Relaxed crystal structures

La2MnVO6 (P21/c), relaxed in r2SCAN+U:
{"group": "P2_1/c", "cell": {"a": 5.586, "b": 5.613, "c": 9.731, "beta": 125.02}, "sites": [["La", "4e", 0.2559, 0.0416, 0.7485], ["Mn", "2a", 0, 0, 0], ["V", "2d", 0.5, 0, 0.5], ["O", "4e", 0.1749, 0.0207, 0.2598], ["O", "4e", 0.2613, 0.697, 0.0438], ["O", "4e", 0.3537, 0.2248, 0.0465]]}

Ac2NiMnO6 (Fm-3m), relaxed in PBE+U:
{"group": "Fm-3m", "cell": {"a": 7.924}, "sites": [["Ac", "8c", 0.25, 0.25, 0.25], ["Ni", "4a", 0, 0, 0], ["Mn", "4b", 0.5, 0.5, 0.5], ["O", "24e", 0.2575, 0, 0]]}
